Relaxed structures from a DFT study of gaseous Ta(OH); name: hydroxotantalum

They can include metastable forms and fragments. An ion may have rearranged or come apart. Learned potentials proposed many of the starting structures.

The neutral form of Ta(OH) (1 H, 1 O and 1 Ta atoms, triplet), relaxed in ωB97X-D3(BJ):
3
pbc="F F F"
Ta 0.467 -0.951 1.104
O -0.163 0.154 -0.206
H -0.304 0.796 -0.898

The cation of Ta(OH) (1 H, 1 O and 1 Ta atoms, charge +1, quartet), relaxed in ωB97X-D3(BJ):
3
pbc="F F F"
Ta 0.314 -0.979 1.103
O -0.056 0.178 -0.198
H -0.258 0.801 -0.905

The anion of Ta(OH) (1 H, 1 O and 1 Ta atoms, charge -1, quartet), relaxed in ωB97X-D3(BJ):
3
pbc="F F F"
Ta 0.751 -0.79 0.992
O -0.546 0.063 -0.189
H -0.205 0.727 -0.803
